Relaxed structures: amorphous SiO2/HfO2 with an oxide layer of 50% B and 50% Be

Each slab has the added oxide between SiO2 below and HfO2 above. Learned potentials melted, quenched and relaxed it. DFT then relaxed only its middle, for up to 12 steps.

A slab (B4Be4Hf24O106Si24), relaxed in r2SCAN:
162
Lattice="10.5 0 0 0 10.5 0 0 0 28" pbc="T T F"
O 10.183 8.895 5.157
O 0.717 1.18 5.38
O 9.416 6.224 5.428
O 10.373 3.712 5.506
O 7.665 4.291 5.777
O 4.187 0.811 5.875
O 5.076 3.48 5.92
Si 9.2 7.764 5.923
Si 0.645 10.102 5.852
O 7.568 8.087 5.976
O 2.205 9.547 6.008
O 2.51 2.918 6.056
Si 9.216 4.729 6.081
Si 0.905 2.618 6.182
O 4.89 8.663 6.33
Si 3.995 2.358 6.449
Si 6.223 4.49 6.525
O 5.842 6.102 6.487
Si 3.746 9.859 6.548
Si 6.169 7.696 6.785
O 10.27 10.38 7.185
O 9.73 7.758 7.457
O 9.373 4.705 7.712
O 0.59 2.769 7.802
O 4.166 2.169 8.069
O 6.368 3.982 8.053
Si 9.988 9.17 8.199
O 3.679 10.112 8.168
O 6.127 0.39 8.35
O 6.428 7.874 8.409
Si 10.389 3.931 8.724
Si 4.596 0.791 8.831
O 0.977 9.071 8.819
O 8.571 9.499 8.876
Si 7.425 0.049 9.367
O 0.996 4.957 9.393
O 8.102 1.483 9.604
Si 5.88 4.247 9.557
O 5.516 5.796 9.642
Si 6.578 6.995 9.753
O 9.691 3.309 10.049
O 8.078 6.416 9.99
O 4.591 3.571 10.317
O 4.325 0.77 10.418
Si 1.349 8.941 10.375
O 7.119 3.788 10.47
Si 8.305 2.714 10.599
O 0.909 7.416 10.583
O 2.936 9.037 10.719
Si 0.991 5.85 10.761
O 7.013 10.11 10.875
O 6.104 7.736 11.095
O 0.515 10.068 11.12
Si 8.788 6.422 11.47
Si 3.725 10.194 11.533
O 10.119 5.488 11.559
O 2.361 5.701 11.625
O 9.1 7.92 11.832
Si 4.437 3.469 11.907
Si 6.374 9.072 11.943
O 8.21 2.316 12.205
Be 0.083 0.307 12.306
Be 2.025 1.643 12.422
O 2.991 2.886 12.426
O 4.954 9.636 12.41
O 7.713 5.667 12.461
O 2.771 0.388 12.576
O 5.581 2.553 12.59
O 4.46 4.873 12.778
O 0.573 1.664 12.877
Si 3.139 5.858 13.024
Be 8.794 8.749 13.013
Si 7.028 2.552 13.313
O 7.239 8.833 13.295
O 9.673 10.128 13.398
B 7.518 5.319 13.731
O 3.648 7.269 13.654
O 7.199 4.001 14.1
O 2.235 5.132 14.162
B 10.207 9.319 14.433
O 6.954 1.442 14.465
Hf 2.968 3.38 14.482
O 9.476 8.184 14.556
O 7.68 6.093 14.837
Hf 10.469 1.509 14.882
O 0.732 9.827 15.119
Si 3.964 7.671 15.22
O 9.241 2.931 15.274
O 1.604 2.405 15.363
Hf 7.563 8.165 15.4
O 5.478 8.323 15.521
B 6.979 0.644 15.582
O 4.459 3.559 15.662
O 7.853 10.131 15.69
O 3.105 8.919 15.807
Hf 8.257 4.373 16.249
O 3.87 6.361 16.152
O 6.085 0.847 16.643
O 10.422 0.796 16.85
O 9.791 5.387 16.763
O 3.111 0.705 17.025
Hf 1.49 9.787 17.106
Hf 4.515 4.789 17.206
O 6.469 5.258 17.16
O 8.152 7.569 17.21
Hf 4.597 9.671 17.244
O 8.091 2.931 17.76
O 0.357 8.389 17.784
O 2.652 3.978 17.918
Hf 9.913 6.731 18.195
O 5.959 8.69 18.211
O 3.165 8.681 18.305
O 4.963 3.088 18.422
O 0.486 3.391 18.429
B 1.399 4.373 18.358
Hf 6.542 1.776 18.468
Hf 9.881 1.757 18.475
Hf 3.151 1.95 18.532
Hf 6.619 6.885 18.485
O 1.173 5.646 18.861
O 4.598 6.228 18.916
O 4.763 0.6 18.965
O 1.319 0.706 18.954
O 8.215 0.688 19.03
O 8.291 5.906 19.103
Be 3.462 7.416 19.111
O 3.013 1.843 20.634
O 6.513 1.84 20.634
O 10.019 1.845 20.636
O 3.012 7.092 20.632
O 6.516 7.089 20.63
O 10.024 7.095 20.633
O 3.01 4.565 20.831
O 6.512 4.562 20.827
O 10.013 4.565 20.827
O 3.014 9.815 20.834
O 6.513 9.813 20.828
O 10.015 9.815 20.832
Hf 1.264 0.43 21.12
Hf 4.763 0.429 21.119
Hf 8.263 0.427 21.119
Hf 1.262 5.682 21.116
Hf 4.761 5.677 21.112
Hf 8.262 5.677 21.115
Hf 3.009 3.092 22.219
Hf 6.51 3.091 22.219
Hf 10.013 3.094 22.219
Hf 3.014 8.341 22.219
Hf 6.513 8.339 22.217
Hf 10.016 8.343 22.221
O 1.263 1.801 22.592
O 4.761 1.796 22.592
O 8.259 1.796 22.59
O 1.259 4.243 22.646
O 4.761 4.237 22.64
O 8.261 4.238 22.642
O 1.263 7.049 22.593
O 4.764 7.044 22.586
O 8.264 7.046 22.586
O 1.265 9.491 22.649
O 4.765 9.486 22.644
O 8.261 9.487 22.645

A slab (B4Be4Hf24O106Si24), relaxed in r2SCAN:
162
Lattice="10.5 0 0 0 10.5 0 0 0 28" pbc="T T F"
O 1.71 0.561 5.351
O 2.025 3.406 5.478
O 2.77 6.049 5.74
O 9.518 6.581 5.73
O 8.828 3.955 5.789
O 10.242 9.147 5.824
O 4.935 7.755 5.853
O 2.35 8.626 5.858
Si 1.447 2 6.071
O 10.325 1.927 6.194
Si 1.227 9.735 6.194
O 7.623 1.511 6.299
Si 3.375 7.465 6.309
O 7.717 8.217 6.405
Si 2.111 4.739 6.454
Si 9.323 7.994 6.513
Si 8.882 2.516 6.566
Si 9.522 5.212 6.573
Si 6.15 8.318 6.825
O 5.924 9.937 6.917
O 0.576 4.932 6.953
Si 6.875 0.625 7.465
O 2.175 1.933 7.529
O 3.033 4.495 7.75
O 1.116 10.161 7.783
O 8.635 5.38 7.941
O 3.365 7.484 7.934
O 9.944 7.774 8.019
O 8.842 2.826 8.164
O 5.944 7.46 8.205
O 8.086 10.448 8.31
O 5.98 1.523 8.457
Si 1.67 0.915 8.681
Si 8.258 4.146 8.916
Si 4.543 7.228 9.024
O 6.67 3.954 9.139
Si 3.395 4.422 9.3
O 3.021 0.336 9.451
O 4.261 3.093 9.53
Si 5.795 2.678 9.559
O 4.25 5.745 9.647
Si 9.734 7.813 9.626
O 0.92 1.764 9.884
Si 8.141 10.263 9.923
O 9.392 9.316 10.131
O 2.086 4.125 10.23
O 8.52 6.905 10.204
O 0.721 7.629 10.241
O 4.616 8.142 10.328
O 6.691 9.682 10.326
O 8.843 4.373 10.4
O 8.406 1.069 10.848
Si 1.596 2.787 10.979
Si 3.071 0.169 11.055
O 6.118 2.204 11.079
Si 8.325 5.668 11.306
Si 5.591 8.999 11.286
O 1.714 9.945 11.465
O 2.906 1.799 11.601
Si 1.14 8.412 11.615
O 4.47 10.175 11.731
O 6.805 5.447 11.854
Si 7.361 1.618 11.967
O 2.483 7.655 12.094
O 0.854 3.115 12.358
O 3.997 3.763 12.369
O 9.314 5.975 12.49
O 6.314 8.312 12.541
B 3.881 2.45 12.579
O 10.45 8.418 12.655
O 7.999 2.871 12.799
O 6.831 0.461 12.974
O 1.387 5.553 13.104
Be 9.542 7.311 13.119
Hf 5.352 4.966 13.175
Si 2.495 6.716 13.386
Be 5.298 0.458 13.504
O 4.448 1.693 13.467
Si 0.766 4.157 13.65
O 4.027 6.304 13.573
B 9.04 2.728 13.69
O 9.338 1.455 14.072
O 9.707 3.849 14.141
Hf 7.2 9.019 14.256
O 8.815 7.671 14.457
O 1.914 7.549 14.643
O 5.309 9.874 14.594
O 1.6 3.971 15.008
O 5.526 4.415 15.009
B 9.405 0.759 15.266
O 8.59 10.148 15.361
Be 9.967 7.546 15.49
B 1.856 8.364 15.744
O 6.75 8.426 16.14
O 0.546 8.508 16.209
O 10.177 1.151 16.285
O 10.194 6.224 16.348
O 2.987 8.776 16.396
O 3.692 0.987 16.464
O 3.322 6.156 16.64
Hf 4.873 9.957 16.558
Hf 1.606 4.955 16.755
O 6.895 5.761 16.828
Be 7.877 9.626 16.77
O 6.752 0.285 16.926
Hf 4.93 4.827 16.898
Hf 8.745 4.924 17.09
O 8.192 3.066 17.408
O 3.028 3.778 17.413
O 0.076 3.908 17.611
O 5.382 3.16 17.862
O 8.571 8.609 17.852
Hf 6.793 7.396 18.049
Hf 3.442 1.959 18.118
Hf 10.228 1.96 18.078
O 5.038 8.548 18.09
Hf 6.829 1.783 18.212
Hf 3.239 7.551 18.199
Hf 10.491 7.754 18.243
O 1.474 6.175 18.525
O 1.557 1.265 18.58
O 5.071 6.08 18.624
O 5.016 0.755 18.725
O 8.639 0.888 18.737
O 8.655 6.09 18.665
O 1.609 8.693 18.655
O 3.321 2.057 20.308
O 6.821 2.064 20.313
O 10.315 2.061 20.302
O 3.329 7.306 20.303
O 6.836 7.312 20.307
O 10.32 7.307 20.298
O 3.326 4.778 20.503
O 6.825 4.785 20.51
O 10.325 4.779 20.499
O 3.328 10.03 20.495
O 6.826 10.034 20.502
O 10.322 10.034 20.492
Hf 1.574 0.646 20.781
Hf 5.076 0.649 20.793
Hf 8.574 0.653 20.787
Hf 1.575 5.892 20.785
Hf 5.076 5.897 20.792
Hf 8.578 5.9 20.789
Hf 3.322 3.308 21.895
Hf 6.823 3.314 21.899
Hf 10.321 3.308 21.891
Hf 3.327 8.56 21.886
Hf 6.831 8.562 21.892
Hf 10.326 8.561 21.881
O 1.566 2.012 22.256
O 5.069 2.015 22.269
O 8.574 2.019 22.265
O 1.573 4.455 22.319
O 5.07 4.458 22.323
O 8.575 4.463 22.32
O 1.575 7.264 22.251
O 5.081 7.265 22.262
O 8.586 7.268 22.264
O 1.577 9.706 22.306
O 5.076 9.706 22.316
O 8.579 9.712 22.313

A slab (B4Be4Hf24O106Si24), relaxed in r2SCAN:
162
Lattice="10.5 0 0 0 10.5 0 0 0 28" pbc="T T F"
O 8.546 9.016 5.191
O 9.991 1.163 5.388
O 8.214 6.169 5.421
O 1.482 3.083 5.817
O 9.409 3.753 5.834
Si 9.007 10.452 5.943
O 6.736 4.058 6.017
Si 7.879 7.685 5.955
O 2.165 5.665 6.1
O 6.249 7.796 6.11
O 7.59 0.715 6.16
Si 10.462 2.546 6.177
Si 8.198 4.75 6.264
O 4.088 3.887 6.437
O 3.49 7.952 6.404
Si 2.477 4.132 6.585
O 5.176 10.099 6.626
Si 4.969 8.501 6.848
Si 2.273 7.023 6.998
O 0.841 7.789 7.047
Si 5.566 3.624 7.065
Si 6.334 0.602 7.178
O 9.816 9.944 7.268
O 5.664 2.043 7.378
O 8.616 7.689 7.392
O 10.492 2.224 7.76
Si 10.016 8.405 7.769
O 8.33 4.993 7.881
O 2.137 4.033 8.17
O 4.992 8.235 8.437
O 6.987 0.029 8.543
O 5.89 4.426 8.464
O 2.608 6.528 8.523
Si 7.31 4.896 9.145
Si 10.247 1.95 9.315
Si 1.859 5.26 9.254
O 10.274 8.356 9.341
O 8.645 1.757 9.464
O 0.249 5.523 9.53
O 6.892 6.301 9.8
Si 7.67 0.565 9.882
O 0.565 0.71 10.026
Si 4.909 8.318 10.069
O 0.192 3.143 10.27
O 8.334 4.335 10.292
O 4.342 9.837 10.534
Si 9.953 4.553 10.597
O 2.566 5.037 10.639
O 8.558 9.947 10.585
Si 9.579 8.715 10.727
O 4.298 7.031 10.756
O 6.389 8.51 10.8
O 6.485 1.056 10.866
Be 3.957 5.55 10.932
Si 7.196 7.154 11.121
O 8.777 7.465 11.331
Si 5.125 0.424 11.437
O 4.745 4.205 11.443
Si 0.505 0.359 11.609
O 4.14 1.751 11.705
B 4.004 3.202 11.801
O 0.185 9.273 11.765
O 10.171 4.886 12.128
O 9.906 1.323 12.377
O 1.827 0.513 12.524
O 6.771 6.466 12.517
O 2.845 3.247 12.65
Be 2.856 1.609 12.807
O 5.389 10.408 12.967
O 6.938 4.024 13.477
B 9.996 1.861 13.628
Be 9.935 4.602 13.569
Si 7.237 5.609 13.771
O 9.2 3.022 13.894
O 7.317 1.327 14.101
O 3.517 6.102 14.099
O 8.84 5.784 14.22
O 2.737 8.805 14.24
Si 6.182 0.166 14.33
Hf 2.825 4.324 14.321
O 3.093 1.317 14.412
Si 7.647 2.895 14.368
O 0.782 4.223 14.532
O 0.256 1.428 14.624
O 1.118 6.748 14.638
O 10.286 9.203 14.713
Hf 1.468 10.301 14.669
Si 2.642 7.309 14.778
B 4.185 1.877 14.969
O 4.364 3.207 15.072
O 6.364 5.987 15.072
O 6.535 9.315 15.103
Hf 9.9 7.415 15.246
O 5.224 1.045 15.413
B 0.774 4.167 15.917
O 7.351 3.305 15.952
O 2.103 3.988 16.409
O 3.044 7.306 16.366
O 10.179 4.379 16.636
O 8.115 7.41 16.727
O 1.747 10.295 16.731
O 7.293 0.408 17.038
Hf 6.514 5.574 16.956
O 0.29 7.699 17.031
Hf 6.455 8.947 17.092
Hf 6.195 2.156 17.185
O 5.219 4.173 17.6
Be 0.909 9.111 17.612
O 4.311 1.827 17.713
O 5.506 7.093 17.689
O 4.609 9.487 17.834
Hf 3.059 0.329 18.216
Hf 3.272 3.739 18.172
Hf 3.54 7.454 18.203
Hf 8.821 0.562 18.415
O 9.9 2.144 18.36
Hf 9.288 7.493 18.421
O 10.079 9.496 18.41
Hf 9.438 4.13 18.494
O 7.771 5.388 18.533
O 2.768 5.621 18.709
O 2.17 2.142 18.831
O 7.278 2.183 18.836
O 2.153 8.955 18.774
O 7.552 9.018 18.812
O 10.303 5.793 18.955
O 3.407 0.362 20.44
O 8.659 0.364 20.448
O 3.405 3.866 20.441
O 8.656 3.868 20.448
O 3.408 7.365 20.44
O 8.658 7.364 20.447
O 0.879 0.369 20.639
O 6.131 0.371 20.639
O 0.877 3.869 20.637
O 6.13 3.871 20.64
O 0.88 7.368 20.638
O 6.132 7.371 20.641
Hf 1.993 2.12 20.924
Hf 7.245 2.12 20.931
Hf 1.994 5.619 20.924
Hf 7.246 5.62 20.933
Hf 1.995 9.119 20.925
Hf 7.247 9.12 20.932
Hf 4.658 0.368 22.025
Hf 9.911 0.369 22.032
Hf 4.658 3.869 22.025
Hf 9.911 3.869 22.03
Hf 4.658 7.369 22.026
Hf 9.911 7.368 22.03
O 3.363 2.117 22.395
O 8.615 2.12 22.404
O 3.365 5.62 22.396
O 8.616 5.621 22.407
O 3.365 9.117 22.398
O 8.617 9.116 22.405
O 0.556 2.12 22.452
O 5.804 2.119 22.453
O 0.558 5.618 22.451
O 5.805 5.619 22.453
O 0.557 9.12 22.451
O 5.805 9.121 22.452

A slab (B4Be4Hf24O106Si24), relaxed in r2SCAN:
162
Lattice="10.5 0 0 0 10.5 0 0 0 28" pbc="T T F"
O 1.194 2.421 5.101
O 9.444 0.815 5.46
O 3.773 2.955 5.526
O 1.853 4.984 5.484
O 1.628 7.661 5.579
O 5.391 8.342 5.735
Si 2.246 3.444 5.819
O 3.962 6.274 5.805
O 7.312 9.922 5.76
O 5.031 0.62 5.875
Si 0.433 1.247 5.923
O 1.341 10.381 5.88
O 9.752 8.802 6.049
Si 2.404 6.354 6.174
O 6.418 5.698 6.306
Si 0.856 8.887 6.317
Si 5.823 9.786 6.348
Si 8.786 10.09 6.312
Si 4.861 2.137 6.433
O 6.269 3.005 6.445
Si 5.295 6.881 6.448
Si 6.443 4.4 7.298
O 0.125 1.775 7.426
O 2.088 3.343 7.418
O 2.34 6.485 7.803
O 1.108 8.76 7.915
O 8.699 10.322 7.928
O 4.353 1.982 7.984
O 5.719 9.681 7.977
O 5.27 7.155 8.05
O 5.158 4.375 8.294
O 7.704 4.504 8.329
Si 0.986 2.712 8.406
Si 1.553 7.498 8.816
Si 5.941 8.342 8.906
Si 4.278 3.255 9.08
O 0.121 3.906 9.053
Be 8.801 4.433 9.301
O 7.469 8.54 9.406
Si 8.11 10.071 9.378
O 1.563 1.78 9.609
O 2.877 4.132 9.618
O 0.803 6.299 9.66
O 7.112 0.793 9.813
O 2.473 8.18 9.928
Si 1.346 4.785 9.984
O 5 8.587 10.232
O 4.989 2.478 10.346
O 9.434 10.093 10.289
O 3.263 0.106 10.683
O 8.814 4.541 10.768
Si 3.539 9.004 10.804
Si 6.26 1.624 10.949
Si 2.083 1.159 11.037
O 9.595 2.086 11.381
O 1.173 4.502 11.547
Si 9.79 0.495 11.579
O 7.116 2.761 11.689
O 0.889 0.335 11.808
Si 8.622 3.342 11.787
O 2.607 2.349 12.004
O 6.062 0.471 12.112
O 3.233 8.633 12.347
Si 2.13 3.768 12.668
O 8.738 10.458 12.684
O 5.376 6.675 12.79
O 6.848 8.54 12.759
O 3.382 4.796 12.882
B 6.695 7.161 12.903
Si 7.164 10.087 12.971
O 7.707 6.346 13.117
O 8.929 3.844 13.291
Be 8.785 5.418 13.534
Si 4.296 5.869 13.674
O 1.308 3.484 14.008
Si 3.268 8.598 13.954
O 3.376 7.024 14.418
O 7.1 0.083 14.523
O 9.949 5.607 14.534
O 4.458 9.496 14.522
O 1.878 9.045 14.743
O 5.06 5.019 14.814
Hf 10.176 3.645 15.13
B 1.398 10.345 15.105
O 0.029 10.493 15.234
O 2.307 0.836 15.343
Be 10.05 6.791 15.445
O 8.659 2.209 15.495
Hf 5.334 0.376 15.645
O 8.83 7.745 15.63
O 7.212 4.522 15.718
B 6.03 5.231 15.71
Hf 8.721 0.245 16
O 5.861 2.255 16.149
Be 7.33 2.897 16.099
O 0.63 6.839 16.587
O 0.723 2.667 16.747
O 5.896 6.077 16.805
O 6.678 10.012 16.865
O 9.684 4.558 16.977
B 8.827 7.911 16.955
Hf 2.204 7.903 17.233
Hf 2.305 1.521 17.276
O 4.256 0.431 17.368
O 1.653 9.871 17.428
O 9.126 9.148 17.458
O 7.6 3.02 17.722
Hf 7.69 5.06 17.74
O 4.16 8.331 17.71
O 3.607 2.893 17.836
O 9.345 0.986 17.87
O 8.675 6.903 17.888
O 2.906 6.227 18.096
Hf 5.501 2.647 18.268
Hf 9.966 2.947 18.449
Hf 0.025 5.978 18.507
Hf 4.791 6.481 18.522
Hf 5.503 9.697 18.477
Hf 0.055 9.988 18.604
O 5.97 4.64 18.926
O 1.099 1.251 19.024
O 0.991 4.357 19.03
O 0.935 7.959 18.955
O 6.234 1.005 19.107
O 6.245 7.91 19.072
O 8.949 4.66 19.236
O 5.055 2.78 20.671
O 10.305 2.782 20.67
O 5.054 6.283 20.67
O 10.304 6.283 20.668
O 5.054 9.781 20.669
O 10.304 9.784 20.668
O 2.333 2.774 20.866
O 7.582 2.776 20.866
O 2.332 6.273 20.865
O 7.583 6.274 20.868
O 2.332 9.774 20.865
O 7.582 9.774 20.865
Hf 1.219 1.025 21.154
Hf 6.469 1.024 21.153
Hf 1.22 4.524 21.154
Hf 6.47 4.526 21.155
Hf 1.22 8.025 21.152
Hf 6.47 8.025 21.154
Hf 3.805 2.774 22.256
Hf 9.056 2.775 22.255
Hf 3.805 6.274 22.255
Hf 9.056 6.275 22.254
Hf 3.806 9.773 22.253
Hf 9.056 9.774 22.254
O 5.101 1.026 22.626
O 10.351 1.029 22.627
O 5.1 4.529 22.626
O 10.351 4.53 22.624
O 5.101 8.029 22.627
O 10.351 8.03 22.624
O 2.66 1.024 22.68
O 7.91 1.024 22.678
O 2.659 4.523 22.68
O 7.91 4.524 22.682
O 2.66 8.023 22.678
O 7.911 8.024 22.679

A slab (B4Be4Hf24O106Si24), relaxed in r2SCAN:
162
Lattice="10.5 0 0 0 10.5 0 0 0 28" pbc="T T F"
O 4.05 3.231 5.174
O 6.595 4.036 5.246
O 1.349 4.02 5.426
O 7.47 6.649 5.437
O 6.12 1.372 5.583
O 5.039 7.69 5.592
O 3.249 5.728 5.656
Si 5.555 2.891 5.758
O 9.084 4.483 5.845
O 6.96 9.418 5.793
Si 2.902 4.169 5.906
Si 7.578 5.099 6.01
Si 6.583 7.89 6.073
O 8.576 0.774 6.265
Si 0.034 3.964 6.41
Si 3.808 7.034 6.42
Si 7.029 0.372 6.519
O 2.605 8.134 6.53
O 0.008 2.388 6.798
O 0.534 10.145 6.762
Si 9.966 0.881 7.075
O 5.448 2.96 7.365
Si 1.488 8.949 7.416
O 2.979 3.756 7.497
O 6.995 5.216 7.546
O 0.316 5.029 7.602
O 6.71 7.757 7.697
O 4.504 6.445 7.794
O 0.514 7.755 7.972
O 6.599 0.377 8.144
Si 4.164 3.02 8.322
Si 6.077 6.374 8.264
O 2.411 9.719 8.502
O 9.461 0.794 8.604
Si 0.559 6.25 8.613
O 3.743 1.508 8.73
O 1.29 1.555 9.293
Si 2.575 0.601 9.352
O 9.616 5.837 9.431
Si 10.25 1.634 9.748
O 4.868 3.564 9.704
Si 6.425 10.424 9.7
O 9.937 3.207 9.812
O 6.373 6.548 9.846
O 7.48 3.894 9.862
O 1.567 6.622 9.887
Si 8.984 4.482 10.12
O 4.949 9.838 10.076
O 7.353 9.155 10.24
O 6.579 1.407 10.375
Si 6.241 3.015 10.46
O 2.76 0.188 10.895
Si 6.923 7.696 10.928
O 9.932 0.845 11.09
Si 1.605 7.63 11.197
O 3.221 8.14 11.35
O 0.552 8.896 11.33
Si 3.979 9.723 11.389
O 9.021 4.816 11.696
O 8.186 7.069 11.775
O 5.691 7.902 11.926
O 6.05 3.222 12.055
Be 4.41 7.137 12.1
Si 10.332 10.173 12.117
B 8.788 5.976 12.358
O 1.337 6.712 12.496
O 4.318 5.819 12.846
O 4.461 10.182 12.809
O 8.941 9.921 12.92
O 0.91 0.406 13.096
O 6.887 0.588 13.614
O 9.204 5.937 13.675
B 7.933 10.211 13.822
Hf 6.326 2.696 13.878
Be 5.248 0.096 14.044
B 4.779 5.538 14.048
Si 1.489 7.204 14.039
O 2.924 8.035 14.048
B 0.683 1.045 14.263
O 8.077 3.501 14.293
O 0.348 8.259 14.445
O 5.34 4.395 14.593
O 1.176 2.219 14.743
Si 8.651 4.921 14.828
O 4.925 1.484 14.876
O 7.964 9.544 15.03
O 1.521 5.996 15.095
O 4.788 6.536 15.093
O 10.422 0.432 15.267
Si 3.974 7.979 15.257
O 5.085 9.193 15.314
O 7.516 5.839 15.49
Hf 9.793 9.01 15.891
O 9.661 4.645 16.109
Be 4.149 1.524 16.171
O 2.742 0.83 16.621
Hf 6 5.432 16.613
O 3.079 7.861 16.605
Hf 0.887 1.722 16.674
O 8.153 8.002 16.817
Hf 0.797 5.614 16.89
Hf 6.508 9.159 16.887
O 6.959 3.571 17.013
O 7.11 0.613 17.137
O 1.604 3.702 17.066
O 0.038 7.504 17.212
O 4.396 4.594 17.359
O 5.578 7.254 17.514
O 4.801 1.85 17.624
Be 6.407 2.122 17.609
O 10.189 10.237 17.566
O 9.764 2.292 17.878
Hf 8.582 3.917 18.228
O 4.917 9.489 18.257
Hf 3.039 3.903 18.429
Hf 3.777 7.706 18.415
Hf 3.499 0.404 18.476
Hf 8.641 0.558 18.458
O 9.974 5.414 18.543
Hf 8.904 7.201 18.471
O 7.459 5.718 18.727
O 2.345 5.812 18.745
O 2.433 9.207 18.94
O 7.729 9.178 18.925
O 2.243 2.04 18.962
O 7.411 2.246 18.995
O 3.465 0.452 20.562
O 8.714 0.453 20.555
O 3.463 3.949 20.562
O 8.712 3.95 20.557
O 3.46 7.447 20.556
O 8.71 7.448 20.55
O 0.929 7.45 20.745
O 6.18 7.449 20.745
O 6.182 0.448 20.752
O 0.935 0.452 20.756
O 0.932 3.95 20.756
O 6.181 3.947 20.755
Hf 2.049 2.201 21.046
Hf 7.298 2.199 21.039
Hf 2.046 5.701 21.04
Hf 7.296 5.699 21.034
Hf 2.046 9.199 21.038
Hf 7.296 9.198 21.032
Hf 4.711 0.446 22.147
Hf 9.96 0.448 22.143
Hf 4.71 3.948 22.148
Hf 9.957 3.949 22.145
Hf 4.709 7.447 22.14
Hf 9.957 7.449 22.137
O 3.412 2.202 22.526
O 8.661 2.201 22.517
O 3.41 5.702 22.517
O 8.659 5.704 22.513
O 3.412 9.197 22.512
O 8.661 9.2 22.507
O 0.603 2.2 22.57
O 5.855 2.196 22.566
O 0.602 5.702 22.564
O 5.854 5.7 22.562
O 0.604 9.196 22.562
O 5.856 9.195 22.562

A slab (B4Be4Hf24O106Si24), relaxed in r2SCAN:
162
Lattice="10.5 0 0 0 10.5 0 0 0 28" pbc="T T F"
O 5.556 5.339 5.349
O 2.915 6.08 5.376
O 3.831 10.454 5.389
O 4.749 7.971 5.47
O 6.627 9.704 5.493
O 1.243 9.675 5.624
O 7.293 3.114 5.902
Si 4.431 6.442 5.855
O 9.223 9.119 5.892
Si 5.069 9.499 5.929
O 1.045 4.351 6.01
O 0.517 7.113 6.008
Si 2.395 0.167 6.187
O 1.891 1.73 6.242
O 9.864 2.401 6.313
Si 6.113 4.17 6.348
Si 1.555 5.878 6.266
Si 0.204 8.68 6.4
Si 7.862 9.688 6.569
Si 0.844 2.901 6.746
O 4.822 3.277 6.82
Si 8.362 2.306 6.879
O 8.015 0.734 7.058
O 4.457 6.346 7.469
O 5.171 9.845 7.528
O 6.718 4.893 7.687
O 2.683 10.059 7.674
O 1.917 5.953 7.847
O 7.599 8.615 7.785
O 0.293 8.938 8.007
O 8.348 3.036 8.35
Si 4.509 2.993 8.4
O 0.941 3.118 8.36
Si 3.371 5.82 8.532
Si 4.021 10.445 8.509
O 3.85 1.557 8.599
Si 7.117 3.914 8.93
O 3.652 4.265 8.949
O 5.886 2.93 9.263
Si 7.339 8.454 9.396
Si 0.61 9.661 9.407
O 1.56 0.458 9.749
O 6.372 7.187 9.717
O 3.395 6.816 9.821
O 3.953 9.485 9.824
Si 0.7 3.239 9.945
O 9.687 10.317 9.889
O 7.715 4.861 10.08
O 8.72 8.051 10.158
O 1.441 8.526 10.229
O 6.733 9.75 10.236
O 0.59 4.81 10.266
O 9.839 2.457 10.377
Si 3.028 8.277 10.418
Si 6.742 5.979 10.77
O 1.892 2.626 10.917
Si 9.582 0.998 11.012
O 5.448 5.151 11.121
Si 1.763 1.036 11.285
Si 6.784 0.03 11.662
O 8.146 0.906 11.728
Si 0.547 5.471 11.738
O 10.337 6.899 11.731
Si 8.914 7.579 11.696
O 5.576 1.098 11.797
O 0.321 0.775 12.046
O 7.605 6.647 12.003
O 2.881 0.304 12.134
O 3.269 8.139 12.061
Be 4.724 4.506 12.22
O 1.994 5.676 12.343
Be 3.142 6.607 12.505
O 10.011 4.568 12.619
O 4.432 3.027 12.69
B 4.96 1.734 12.807
O 9.055 8.761 12.819
Be 3.009 9.501 12.922
O 6.688 9.588 13.015
O 4.287 5.688 13.184
B 10.102 3.99 13.819
Si 8 9.258 13.949
O 4.793 1.332 14.139
O 0.781 3.346 14.113
Be 3.857 2.778 14.179
B 3.753 5.45 14.402
O 2.983 9.539 14.467
O 9.079 4.022 14.715
O 8.374 0.112 14.795
O 2.532 2.014 14.802
O 3.848 4.186 14.951
O 3.116 6.491 15.013
B 1.581 2.967 15.107
O 7.921 8.075 15.095
Hf 3.567 0.398 15.632
O 1.683 3.557 16.357
O 10.181 2.145 16.524
O 10.279 5.965 16.507
Hf 8.838 0.69 16.597
Hf 9.186 4.018 16.643
O 5.074 5.847 16.646
O 4.618 9.275 16.611
O 4.682 2.192 16.718
Hf 3.647 7.388 16.667
Hf 8.834 7.44 16.725
O 9.778 9.326 16.795
O 7.748 2.646 17.123
Hf 3.731 4.052 17.06
O 7.897 5.507 17.221
O 2.007 0.449 17.292
O 1.908 7.98 17.453
O 7.186 0.257 17.669
O 2.814 5.76 17.727
O 7.294 7.838 17.969
Hf 6.068 2.091 18.104
Hf 1.112 2.259 18.072
Hf 0.78 9.451 18.127
Hf 0.913 5.957 18.15
Hf 6.243 5.977 18.188
Hf 5.878 9.329 18.189
O 2.691 3.275 18.549
O 10.364 4.098 18.504
O 5.341 4.053 18.562
O 4.821 7.539 18.647
O 10.194 0.649 18.673
O 10.157 7.542 18.664
O 4.902 0.516 18.766
O 0.885 2.288 20.31
O 6.136 2.288 20.308
O 0.887 5.788 20.312
O 6.137 5.79 20.31
O 0.89 9.283 20.315
O 6.137 9.286 20.311
O 3.609 2.296 20.504
O 8.858 2.287 20.502
O 3.607 5.799 20.506
O 8.859 5.791 20.506
O 3.609 9.293 20.505
O 8.861 9.288 20.505
Hf 4.724 0.544 20.792
Hf 9.975 0.539 20.793
Hf 4.724 4.047 20.792
Hf 9.974 4.039 20.793
Hf 4.726 7.545 20.794
Hf 9.978 7.54 20.797
Hf 2.139 2.294 21.894
Hf 7.386 2.287 21.893
Hf 2.138 5.795 21.898
Hf 7.389 5.789 21.895
Hf 2.141 9.292 21.899
Hf 7.39 9.288 21.895
O 0.843 0.544 22.267
O 3.285 0.546 22.317
O 6.091 0.542 22.267
O 8.534 0.538 22.317
O 0.842 4.045 22.268
O 3.285 4.046 22.318
O 6.092 4.043 22.266
O 8.534 4.037 22.316
O 0.847 7.539 22.273
O 3.29 7.547 22.325
O 6.097 7.54 22.268
O 8.539 7.54 22.323
